Relaxed structures from a DFT study of these cases:
- a Si dangling bond (backed by three O) with added F near the interface of SiO2 on the polar faces of 4H-SiC
- a Si dangling bond (backed by three O) near the interface of SiO2 on the polar faces of 4H-SiC

They can include metastable forms and reference structures, such as a clean host or a free molecule. Learned potentials proposed many of the starting structures, and made any amorphous part.

A periodic cell (C91FH8O63Si120, net moment 1 μB), relaxed in r2SCAN:
283
Lattice="11.0972 0 0 -0.4268 11.089 0 -0.8096 0.6209 25.9901" pbc="T T T"
C 4.051 4.628 0.5
C 4.926 1.627 0.642
C 3.16 7.619 0.616
C 7.952 1.035 0.736
C 0.956 5.293 0.714
C 6.15 6.859 0.692
C 8.27 9.023 0.694
C 2.311 10.557 0.749
C 10.844 0.105 0.767
C 1.876 2.378 0.753
C 9.997 3.049 0.798
C 7.023 3.885 0.774
C 9.174 6.062 0.809
C 0.176 8.285 0.795
C 5.294 9.81 0.776
Si 3.619 2.894 1.223
Si 2.744 5.849 1.157
Si 6.585 2.17 1.344
Si 5.727 5.127 1.284
Si 7.842 7.322 1.345
Si 4.867 8.08 1.32
Si 1.889 8.816 1.33
Si 7.024 10.316 1.261
Si 1.452 0.657 1.372
Si 0.593 3.573 1.378
Si 8.725 4.315 1.391
Si -0.234 6.585 1.429
Si 9.974 9.496 1.37
Si 4.025 11.039 1.353
Si 9.625 1.358 1.496
C 2.743 5.839 3.118
C 6.589 2.147 3.232
C 3.614 2.894 3.157
C 5.722 5.108 3.189
C 7.869 7.316 3.229
C 4.871 8.068 3.208
C 1.899 8.802 3.223
C 7.029 10.307 3.185
C 4.029 11.032 3.235
C 1.464 0.665 3.255
C 9.596 1.383 3.331
C 0.613 3.605 3.258
C 8.728 4.354 3.263
C -0.227 6.568 3.282
C 9.994 9.516 3.255
Si 5.303 3.384 3.836
Si 2.335 4.122 3.814
Si 4.441 6.338 3.815
Si 1.492 7.07 3.844
Si 6.584 8.568 3.83
Si 6.164 0.425 3.855
Si 3.179 1.175 3.85
Si 0.205 1.892 3.916
Si 8.292 2.63 3.887
Si 10.439 4.841 3.887
Si 7.43 5.592 3.851
Si 9.575 7.802 3.884
Si 3.6 9.304 3.857
Si 0.614 10.023 3.874
Si 8.72 10.746 3.894
C 6.167 0.414 5.749
C 5.31 3.378 5.739
C 2.341 4.123 5.729
C 7.438 5.594 5.743
C 4.45 6.34 5.722
C 1.491 7.071 5.742
C 6.587 8.562 5.731
C 3.182 1.17 5.755
C 0.199 1.894 5.792
C 8.294 2.629 5.768
C 10.441 4.847 5.766
C 9.582 7.804 5.767
C 3.604 9.301 5.754
C 0.619 10.027 5.77
C 8.721 10.751 5.776
Si 1.48 0.665 6.402
Si 9.577 1.393 6.385
Si 6.583 2.134 6.375
Si 3.611 2.889 6.384
Si 0.638 3.626 6.38
Si 8.726 4.359 6.371
Si 5.727 5.108 6.358
Si 2.76 5.841 6.379
Si -0.218 6.576 6.37
Si 7.863 7.325 6.362
Si 4.882 8.064 6.368
Si 1.906 8.795 6.387
Si 10.009 9.529 6.398
Si 7.013 10.274 6.394
Si 4.035 11.023 6.387
C 8.731 4.359 8.247
C 5.726 5.112 8.241
C -0.212 6.583 8.246
C 7.862 7.333 8.237
C 1.48 0.67 8.291
C 9.578 1.392 8.258
C 6.581 2.127 8.258
C 3.613 2.885 8.283
C 0.644 3.629 8.259
C 2.759 5.842 8.277
C 4.886 8.064 8.263
C 1.907 8.797 8.278
C 10.012 9.536 8.282
C 7.014 10.279 8.285
C 4.035 11.02 8.284
Si 6.994 3.858 8.839
Si 9.164 6.115 8.832
Si 7.876 0.917 8.918
Si 4.883 1.65 8.942
Si 1.911 2.401 8.928
Si 10.04 3.107 8.855
Si 4.034 4.608 8.919
Si 1.054 5.347 8.916
Si 6.165 6.832 8.891
Si 3.19 7.566 8.919
Si 0.2 8.301 8.907
Si 8.298 9.046 8.908
Si 5.309 9.783 8.925
Si 2.333 10.522 8.92
Si -0.662 11.266 8.913
C 10.055 3.097 10.716
C 6.988 3.85 10.687
C 9.165 6.123 10.679
C 7.882 0.924 10.825
C 1.909 2.412 10.831
C 4.04 4.611 10.823
C 1.053 5.346 10.825
C 6.168 6.832 10.785
C 3.195 7.57 10.822
C 0.196 8.297 10.796
C 8.298 9.047 10.801
C 5.312 9.785 10.827
C 2.331 10.526 10.808
C -0.665 11.277 10.802
C 4.883 1.651 10.867
Si 8.731 4.361 11.112
Si 1.474 0.679 11.421
Si 5.773 5.096 11.395
Si -0.257 6.565 11.415
Si 7.882 7.303 11.402
Si 1.898 8.802 11.433
Si 10.015 9.546 11.409
Si 9.588 1.43 11.466
Si 6.609 2.166 11.457
Si 3.602 2.903 11.507
Si 0.605 3.626 11.471
Si 2.766 5.848 11.465
Si 4.902 8.063 11.474
Si 7.021 10.284 11.45
Si 4.025 11 11.493
C 8.749 4.338 12.835
C 1.483 0.679 13.273
C 5.823 5.079 13.266
C -0.282 6.538 13.316
C 7.905 7.272 13.294
C 1.883 8.797 13.304
C 10.021 9.562 13.274
C 7.025 10.283 13.332
C 9.591 1.456 13.436
C 6.628 2.176 13.378
C 0.572 3.628 13.418
C 2.791 5.861 13.362
C 4.924 8.054 13.409
C 4.028 10.98 13.413
C 3.589 2.919 13.458
Si 7.64 5.439 13.816
Si 8.359 2.884 13.9
Si 10.197 4.796 13.875
Si 4.563 6.297 13.935
Si 1.427 7.073 13.918
Si 9.597 7.823 13.874
Si 0.622 10.049 13.902
Si 8.732 10.783 13.942
Si 6.177 0.435 13.987
Si 3.17 1.148 13.976
Si 0.233 1.877 14.012
Si 5.354 3.41 13.961
Si 6.664 8.532 13.976
Si 2.258 4.198 14.054
Si 3.561 9.214 14.053
C 8.716 4.412 15.164
H 1.274 7.142 15.365
O 9.532 7.971 15.498
O 0.679 10.218 15.543
O 6.083 0.467 15.598
O 2.969 1.026 15.603
O 5.524 3.608 15.58
O 4.816 6.15 15.553
O 6.983 8.582 15.601
O 8.734 10.537 15.567
O 0.446 1.665 15.663
O 2.022 4.486 15.659
O 3.333 8.929 15.66
Si 1.542 0.549 16.241
H 8.692 4.454 16.25
Si 8.476 9.033 16.155
Si 5.221 4.895 16.524
Si 2.439 5.115 17.112
O 2.475 6.737 17.11
Si 3.11 8.235 17.137
Si 6.251 0.786 17.171
H 10.457 1.709 17.203
O 7.498 1.786 17.346
O 3.92 4.552 17.404
O 6.343 5.239 17.602
O 8.704 9.01 17.72
O 4.923 1.519 17.755
O 4.586 8.178 17.775
O 1.233 11.506 17.835
O 6.06 10.435 17.884
O 10.023 1.402 18.008
O 2.137 9.119 18.084
O 1.563 4.502 18.3
Si 8.667 2.17 18.415
O 8.874 3.766 18.423
O 8.681 6.423 18.396
Si 5.571 9.097 18.662
Si 8.354 7.91 18.869
Si 1.482 10.326 18.952
O 6.78 8.163 19.148
Si 4.627 2.266 19.173
Si 6.073 5.049 19.232
O 3.062 2.618 19.328
F -0.508 5.576 19.343
O 5.596 3.508 19.44
Si 9.025 5.07 19.438
O 0.063 9.977 19.624
Si 1.899 3.683 19.664
H 5.02 5.95 19.701
O 8.191 1.555 19.84
O 7.437 5.283 20.042
O 4.772 9.562 19.97
O 0.556 2.955 20.191
O 9.223 8.268 20.177
O 2.475 10.724 20.19
O 5.013 1.171 20.297
Si 10.072 9.519 20.729
Si 4.035 10.796 20.672
O 9.426 4.354 20.924
O 2.434 4.637 20.891
O 9.007 10.661 21.13
Si 8.701 1.011 21.264
Si -0.507 3.362 21.37
O 9.852 1.996 21.841
O 1.012 6.629 21.776
O -0.231 8.99 22.048
O 7.371 0.882 22.223
Si 1.616 5.178 22.181
O 4.498 10.674 22.226
O 0.428 4.101 22.521
Si 0.179 7.607 22.745
Si 5.624 11.511 23.055
O 9.935 6.795 23.206
O 2.499 5.476 23.523
O 5.232 1.566 23.83
O 1.127 7.904 24.041
O 8.785 4.465 24.122
O 4.129 3.697 24.235
O 5.065 5.989 24.308
O 3.928 8.185 24.265
O 6.677 8.239 24.278
O 2.371 10.11 24.328
O 8.694 10.398 24.331
O 6.134 10.639 24.314
O -0.011 11.246 24.333
O 2.625 1.581 24.363
O 9.776 2.064 24.376
Si 9.562 5.873 24.461
Si 3.666 5.168 24.594
Si 4.083 2.196 24.739
Si 2.425 8.552 24.747
Si 5.312 7.512 24.807
Si 7.306 9.672 24.824
Si 1.492 11.32 24.891
Si 9.625 11.64 24.887
Si 8.775 3.132 25.062
O 7.429 2.139 25.334
O -0.121 5.658 25.285
O 8.542 6.774 25.361
H 0.982 3.012 25.647
H 6.247 4.493 25.669
H -0.655 8.858 25.689
H 4.455 10.443 25.673

A periodic cell (C91FH8O63Si120, charge -1), relaxed in r2SCAN:
283
Lattice="11.0972 0 0 -0.4268 11.089 0 -0.8096 0.6209 25.9901" pbc="T T T"
C 4.065 4.627 0.521
C 3.176 7.626 0.633
C 7.961 1.037 0.726
C 4.926 1.629 0.654
C 0.974 5.298 0.72
C 6.155 6.86 0.697
C 8.275 9.022 0.693
C 10.85 0.105 0.761
C 1.885 2.38 0.758
C 10.013 3.048 0.783
C 7.033 3.886 0.77
C 9.187 6.063 0.8
C 0.183 8.286 0.798
C 5.302 9.813 0.783
C 2.315 10.558 0.757
Si 3.625 2.895 1.237
Si 2.757 5.85 1.163
Si 6.594 2.17 1.337
Si 5.738 5.125 1.29
Si 7.854 7.316 1.338
Si 4.879 8.082 1.331
Si 1.895 8.816 1.337
Si 7.033 10.317 1.259
Si 1.457 0.659 1.373
Si 0.605 3.577 1.375
Si 8.739 4.314 1.377
Si -0.224 6.582 1.424
Si 9.982 9.494 1.368
Si 4.031 11.039 1.359
Si 9.633 1.36 1.485
C 2.751 5.84 3.121
C 6.596 2.147 3.226
C 3.619 2.893 3.163
C 5.731 5.108 3.191
C 7.877 7.315 3.224
C 4.88 8.068 3.214
C 1.905 8.802 3.227
C 7.035 10.308 3.183
C 4.034 11.031 3.238
C 1.468 0.665 3.254
C 9.602 1.384 3.321
C 0.62 3.606 3.255
C 8.736 4.354 3.252
C -0.22 6.568 3.279
C 10 9.517 3.251
Si 5.311 3.383 3.835
Si 2.341 4.123 3.814
Si 7.44 5.591 3.845
Si 4.45 6.337 3.816
Si 1.498 7.069 3.843
Si 6.594 8.567 3.828
Si 6.172 0.425 3.852
Si 3.185 1.174 3.851
Si 0.21 1.892 3.911
Si 8.299 2.63 3.879
Si 10.446 4.841 3.881
Si 9.583 7.8 3.878
Si 3.607 9.303 3.859
Si 0.618 10.023 3.872
Si 8.727 10.747 3.889
C 6.172 0.413 5.745
C 5.315 3.377 5.735
C 2.345 4.122 5.726
C 7.445 5.594 5.737
C 4.456 6.34 5.72
C 1.494 7.071 5.738
C 6.593 8.563 5.727
C 3.185 1.168 5.753
C 0.202 1.894 5.785
C 8.299 2.629 5.76
C 10.444 4.847 5.76
C 9.586 7.804 5.761
C 3.609 9.3 5.752
C 0.622 10.026 5.766
C 8.725 10.752 5.77
Si 1.482 0.665 6.396
Si 9.58 1.392 6.378
Si 6.588 2.134 6.37
Si 3.615 2.889 6.378
Si 0.641 3.626 6.372
Si 8.73 4.359 6.364
Si 5.732 5.108 6.353
Si 2.764 5.841 6.373
Si -0.215 6.576 6.363
Si 7.867 7.325 6.356
Si 4.887 8.064 6.363
Si 1.908 8.795 6.381
Si 10.011 9.529 6.392
Si 7.017 10.275 6.389
Si 4.039 11.022 6.383
C 9.579 1.389 8.249
C 0.646 3.627 8.248
C 8.733 4.357 8.238
C 5.73 5.111 8.234
C -0.212 6.582 8.237
C 7.864 7.332 8.231
C 1.481 0.668 8.283
C 6.585 2.125 8.251
C 3.617 2.883 8.274
C 2.762 5.842 8.268
C 4.89 8.064 8.256
C 1.908 8.797 8.269
C 10.012 9.534 8.275
C 7.017 10.279 8.28
C 4.038 11.019 8.277
Si 10.04 3.105 8.843
Si 6.996 3.856 8.831
Si 9.164 6.113 8.823
Si 7.877 0.916 8.913
Si 4.887 1.649 8.933
Si 1.913 2.4 8.915
Si 4.037 4.607 8.907
Si 1.054 5.347 8.9
Si 6.167 6.831 8.884
Si 3.191 7.568 8.907
Si 0.199 8.301 8.898
Si 8.298 9.046 8.903
Si 5.312 9.784 8.919
Si 2.335 10.522 8.911
Si -0.662 11.265 8.905
C 10.05 3.093 10.699
C 6.988 3.847 10.679
C 9.163 6.12 10.67
C 7.881 0.92 10.821
C 1.912 2.408 10.814
C 4.042 4.607 10.807
C 1.053 5.345 10.802
C 6.168 6.831 10.778
C 3.196 7.574 10.806
C 0.194 8.296 10.786
C 8.296 9.047 10.798
C 5.313 9.785 10.822
C 2.331 10.523 10.796
C -0.666 11.273 10.793
C 4.886 1.645 10.857
Si 8.734 4.353 11.102
Si 1.476 0.675 11.405
Si 0.603 3.621 11.439
Si 5.774 5.092 11.383
Si 2.769 5.849 11.431
Si -0.255 6.561 11.396
Si 7.883 7.299 11.392
Si 1.898 8.801 11.419
Si 10.014 9.544 11.402
Si 9.589 1.424 11.456
Si 6.61 2.162 11.45
Si 3.608 2.895 11.487
Si 4.902 8.062 11.462
Si 7.02 10.282 11.452
Si 4.024 10.995 11.486
C 8.741 4.337 12.824
C 1.48 0.676 13.252
C 5.82 5.08 13.256
C 2.792 5.864 13.316
C -0.283 6.533 13.296
C 7.902 7.271 13.285
C 1.875 8.796 13.292
C 10.015 9.559 13.269
C 7.017 10.284 13.343
C 9.587 1.45 13.427
C 6.625 2.175 13.376
C 3.594 2.911 13.436
C 0.567 3.624 13.368
C 4.919 8.056 13.399
C 4.019 10.975 13.409
Si 10.204 4.787 13.847
Si 7.641 5.435 13.802
Si 8.363 2.877 13.888
Si 4.556 6.297 13.908
Si 1.428 7.064 13.888
Si 9.598 7.815 13.855
Si 0.617 10.052 13.892
Si 8.731 10.778 13.947
Si 6.162 0.438 13.988
Si 3.159 1.142 13.971
Si 0.234 1.88 13.987
Si 5.356 3.413 13.953
Si 2.262 4.189 13.971
Si 6.66 8.526 13.97
Si 3.55 9.205 14.046
C 8.729 4.403 15.15
H 1.28 7.124 15.336
O 2.037 4.491 15.549
O 4.799 6.169 15.532
O 9.533 7.942 15.485
O 0.653 10.234 15.532
O 6.021 0.504 15.599
O 2.948 1.017 15.598
O 0.447 1.696 15.619
O 5.543 3.634 15.577
O 6.981 8.555 15.602
O 8.729 10.506 15.575
O 3.307 8.891 15.653
Si 8.478 8.997 16.149
Si 1.495 0.58 16.227
H 8.718 4.437 16.237
Si 5.19 4.919 16.507
Si 2.382 5.048 17.031
O 2.417 6.684 17.105
Si 3.028 8.193 17.121
Si 6.154 0.79 17.183
O 7.45 1.744 17.359
O 3.883 4.546 17.358
O 6.249 5.306 17.653
O 8.734 8.928 17.715
O 4.828 1.507 17.786
O 4.482 8.17 17.816
O 5.997 10.412 17.839
O 1.18 11.503 17.828
O 9.981 1.598 18.029
O 1.464 4.26 18.04
O 2.019 9.078 18.034
H -0.358 1.966 18.503
Si 8.544 2.175 18.465
O 8.612 3.796 18.592
Si 5.521 9.084 18.638
O 8.887 6.467 18.772
Si 1.428 10.302 18.923
Si 8.342 7.979 18.967
O 6.731 8.098 19.048
Si 4.395 2.294 19.177
Si 5.769 5.069 19.237
O 2.869 2.724 19.334
O 5.42 3.511 19.413
Si 8.569 5.085 19.579
H 4.688 5.966 19.635
O 0.004 10.01 19.625
Si 1.696 3.928 19.679
O 8.051 1.483 19.852
F 0.77 5.362 19.889
O 4.82 9.6 19.983
O 0.413 2.978 20.203
O 7.073 5.315 20.159
O 2.446 10.624 20.16
O 4.834 1.213 20.312
O 8.997 8.588 20.3
Si 3.993 10.796 20.665
O 9.526 4.806 20.829
Si 10.058 9.685 20.818
O 2.558 4.481 21.071
Si 8.632 1.162 21.319
Si -0.588 3.615 21.328
O 9.21 10.972 21.309
O 9.512 2.426 21.806
O 1.185 6.761 21.877
O -0.233 9.031 22.065
Si 1.663 5.228 22.192
O 4.467 10.673 22.219
O 7.321 0.902 22.259
O 0.346 4.275 22.505
Si 0.221 7.662 22.78
Si 5.58 11.494 23.075
O 9.984 6.814 23.202
O 2.462 5.47 23.613
O 5.196 1.531 23.873
O 8.827 4.468 24.107
O 1.088 7.997 24.122
O 9.793 2.042 24.345
O 4.157 3.701 24.253
O 5.062 5.991 24.315
O 3.929 8.19 24.27
O 6.683 8.224 24.282
O 8.688 10.391 24.329
O 6.12 10.609 24.309
O -0.003 11.214 24.338
O 2.592 1.611 24.382
O 2.421 10.144 24.351
Si 9.607 5.88 24.454
Si 3.667 5.164 24.622
Si 4.06 2.205 24.759
Si 5.311 7.51 24.815
Si 2.441 8.582 24.776
Si 7.306 9.662 24.827
Si 1.497 11.328 24.903
Si 9.632 11.624 24.885
Si 8.804 3.127 25.042
O 7.453 2.136 25.318
O -0.089 5.648 25.286
O 8.573 6.775 25.346
H 0.998 3.016 25.652
H 6.249 4.497 25.665
H -0.64 8.86 25.694
H 4.458 10.445 25.682

A periodic cell (C91FH8O63Si120, charge -1), relaxed in r2SCAN:
283
Lattice="11.0972 0 0 -0.4268 11.089 0 -0.8096 0.6209 25.9901" pbc="T T T"
C 4.085 4.615 0.535
C 3.158 7.611 0.583
C 7.967 1.039 0.732
C 4.943 1.615 0.676
C 0.984 5.291 0.724
C 6.154 6.86 0.695
C 8.282 9.023 0.692
C 10.858 0.108 0.761
C 1.897 2.377 0.765
C 10.023 3.043 0.79
C 7.043 3.886 0.786
C 9.2 6.068 0.784
C 0.188 8.285 0.791
C 5.306 9.808 0.773
C 2.327 10.555 0.754
Si 3.638 2.886 1.245
Si 2.763 5.848 1.152
Si 5.75 5.128 1.302
Si 7.858 7.314 1.327
Si 4.861 8.075 1.3
Si 1.903 8.805 1.317
Si 7.037 10.315 1.252
Si 1.468 0.653 1.371
Si 6.605 2.17 1.354
Si 0.614 3.574 1.378
Si 8.753 4.318 1.371
Si -0.214 6.581 1.418
Si 9.99 9.493 1.361
Si 4.037 11.028 1.365
Si 9.642 1.358 1.486
C 2.756 5.838 3.123
C 6.601 2.148 3.242
C 3.625 2.89 3.173
C 5.736 5.108 3.203
C 7.88 7.313 3.221
C 4.875 8.066 3.202
C 1.909 8.799 3.221
C 7.036 10.307 3.182
C 4.038 11.027 3.247
C 1.473 0.663 3.258
C 9.606 1.382 3.327
C 0.624 3.603 3.263
C 8.743 4.357 3.254
C -0.215 6.567 3.281
C 10.004 9.516 3.251
Si 5.315 3.383 3.843
Si 2.345 4.122 3.817
Si 7.445 5.592 3.848
Si 4.451 6.338 3.816
Si 1.502 7.068 3.84
Si 6.591 8.564 3.817
Si 6.175 0.423 3.856
Si 3.188 1.171 3.856
Si 0.214 1.89 3.914
Si 8.306 2.631 3.883
Si 10.451 4.841 3.883
Si 9.586 7.799 3.875
Si 3.607 9.298 3.857
Si 0.623 10.019 3.868
Si 8.729 10.745 3.888
C 5.314 3.378 5.747
C 2.344 4.123 5.735
C 7.444 5.593 5.744
C 4.454 6.341 5.727
C 1.494 7.071 5.744
C 6.589 8.562 5.727
C 6.171 0.414 5.753
C 3.185 1.169 5.762
C 0.202 1.894 5.793
C 8.299 2.631 5.768
C 10.444 4.847 5.767
C 9.585 7.804 5.764
C 3.607 9.299 5.758
C 0.622 10.026 5.77
C 8.724 10.752 5.774
Si 1.482 0.665 6.4
Si 9.579 1.393 6.382
Si 6.587 2.136 6.375
Si 3.613 2.89 6.385
Si 0.64 3.626 6.378
Si 8.729 4.36 6.37
Si 5.73 5.11 6.358
Si 2.763 5.842 6.379
Si -0.216 6.577 6.367
Si 7.865 7.326 6.357
Si 4.885 8.064 6.367
Si 1.907 8.795 6.386
Si 10.011 9.529 6.393
Si 7.015 10.274 6.39
Si 4.037 11.022 6.387
C 5.724 5.113 8.246
C -0.215 6.583 8.247
C 7.859 7.334 8.237
C 1.476 0.671 8.294
C 9.574 1.392 8.258
C 6.579 2.128 8.262
C 3.611 2.887 8.288
C 0.642 3.629 8.261
C 8.729 4.359 8.251
C 2.757 5.843 8.282
C 4.884 8.065 8.267
C 1.904 8.798 8.281
C 10.008 9.536 8.281
C 7.012 10.28 8.286
C 4.032 11.022 8.288
Si 6.989 3.86 8.84
Si 9.159 6.116 8.829
Si 7.871 0.919 8.916
Si 4.879 1.653 8.942
Si 1.907 2.403 8.927
Si 10.036 3.108 8.853
Si 4.03 4.61 8.921
Si 1.049 5.348 8.913
Si 6.161 6.833 8.891
Si 3.185 7.567 8.919
Si 0.194 8.302 8.902
Si 8.293 9.047 8.904
Si 5.305 9.785 8.924
Si 2.329 10.524 8.918
Si -0.667 11.267 8.909
C 10.044 3.099 10.716
C 6.978 3.853 10.693
C 9.155 6.124 10.68
C 7.871 0.926 10.829
C 1.901 2.413 10.836
C 4.03 4.613 10.832
C 1.044 5.347 10.826
C 6.159 6.834 10.791
C 3.186 7.57 10.828
C 0.186 8.299 10.794
C 8.289 9.049 10.801
C 5.302 9.787 10.831
C 2.321 10.528 10.808
C -0.674 11.277 10.803
C 4.873 1.654 10.874
Si 8.725 4.359 11.111
Si 1.465 0.678 11.417
Si 5.764 5.097 11.399
Si -0.266 6.566 11.407
Si 7.874 7.304 11.398
Si 1.888 8.803 11.425
Si 10.006 9.546 11.404
Si 7.013 10.284 11.448
Si 9.58 1.429 11.459
Si 6.599 2.168 11.458
Si 3.593 2.905 11.512
Si 0.597 3.626 11.466
Si 2.756 5.847 11.467
Si 4.894 8.064 11.473
Si 4.015 11.002 11.489
C 8.729 4.345 12.835
C 1.467 0.682 13.273
C 5.805 5.086 13.279
C -0.298 6.541 13.31
C 7.889 7.277 13.296
C 1.864 8.802 13.298
C 10.005 9.563 13.273
C 7.01 10.286 13.335
C 9.574 1.458 13.436
C 6.61 2.184 13.389
C 0.554 3.631 13.42
C 2.771 5.863 13.375
C 4.907 8.061 13.417
C 4.01 10.986 13.414
C 3.571 2.925 13.479
Si 7.626 5.444 13.811
Si 8.346 2.885 13.893
Si 10.184 4.799 13.865
Si 4.543 6.304 13.938
Si 1.408 7.08 13.91
Si 9.583 7.823 13.867
Si 0.605 10.051 13.896
Si 8.718 10.783 13.94
Si 6.161 0.437 13.977
Si 3.151 1.15 13.981
Si 0.216 1.878 14.003
Si 5.338 3.419 13.976
Si 6.651 8.534 13.978
Si 3.539 9.22 14.045
Si 2.231 4.202 14.069
C 8.708 4.414 15.16
H 1.243 7.157 15.355
O 9.521 7.96 15.496
O 0.648 10.217 15.54
O 6.064 0.463 15.591
O 2.938 1.023 15.611
O 5.507 3.634 15.605
O 4.779 6.167 15.564
O 6.974 8.578 15.608
O 8.722 10.531 15.569
O 0.418 1.667 15.66
O 1.958 4.486 15.685
O 3.282 8.946 15.654
Si 1.508 0.545 16.244
H 8.687 4.455 16.246
Si 8.471 9.024 16.157
Si 5.167 4.919 16.538
H 10.39 1.861 17.097
Si 2.372 5.131 17.133
O 2.416 6.748 17.102
Si 3.035 8.253 17.124
Si 6.223 0.78 17.159
O 7.447 1.818 17.329
O 3.856 4.561 17.408
O 4.881 1.489 17.739
O 6.247 5.292 17.669
O 8.733 9.006 17.717
O 4.51 8.198 17.757
O 1.186 11.498 17.839
O 6.057 10.43 17.867
O 10.013 1.653 17.961
O 2.049 9.11 18.075
Si 8.592 2.255 18.395
O 1.501 4.59 18.381
O 8.67 3.885 18.478
Si 5.539 9.083 18.619
O 8.923 6.604 18.795
O 6.725 8.072 19.007
Si 8.346 8.108 19.011
Si 1.422 10.319 18.968
Si 4.531 2.224 19.148
O 2.959 2.571 19.25
Si 5.854 5.058 19.27
O 5.448 3.503 19.431
Si 8.677 5.161 19.501
Si 1.877 3.679 19.697
H 4.792 5.951 19.722
O 0.009 10.018 19.66
O 8.165 1.57 19.797
O 4.792 9.555 19.951
O 0.504 3.002 20.229
O 7.192 5.265 20.151
O 2.465 10.677 20.18
O 4.942 1.161 20.284
O 8.793 8.927 20.309
O 9.777 4.875 20.62
Si 4.023 10.764 20.667
O 2.5 4.535 20.944
F -0.47 7.357 20.862
Si 10.059 9.776 20.892
Si 8.673 1.259 21.301
Si -0.531 3.658 21.314
O 9.33 11.164 21.352
O 9.468 2.587 21.794
O 1.47 6.741 21.873
O 7.336 0.96 22.198
Si 1.744 5.221 22.229
O -0.255 9.235 22.207
O 4.529 10.648 22.202
Si 0.161 7.63 22.412
O 0.403 4.295 22.487
Si 5.631 11.498 23.049
O 10.04 6.747 23.147
O 2.539 5.278 23.635
O 5.208 1.496 23.851
O 1.08 7.956 23.929
O 8.844 4.488 24.127
O 9.758 2.038 24.327
O 4.329 3.683 24.331
O 5.093 5.998 24.317
O 3.915 8.178 24.251
O 6.681 8.23 24.289
O 2.413 10.134 24.334
O 8.729 10.374 24.34
O 6.189 10.629 24.278
O 0.02 11.289 24.34
O 2.639 1.622 24.392
Si 9.658 5.905 24.434
Si 3.747 5.122 24.665
Si 2.366 8.536 24.662
Si 4.115 2.182 24.784
Si 5.297 7.527 24.808
Si 7.338 9.654 24.824
Si 1.521 11.332 24.894
Si 9.644 11.632 24.88
Si 8.802 3.141 25.045
O 7.439 2.162 25.328
O -0.06 5.63 25.295
O 8.628 6.81 25.336
H 1.013 3.016 25.659
H 6.258 4.491 25.682
H -0.628 8.846 25.684
H 4.447 10.445 25.67
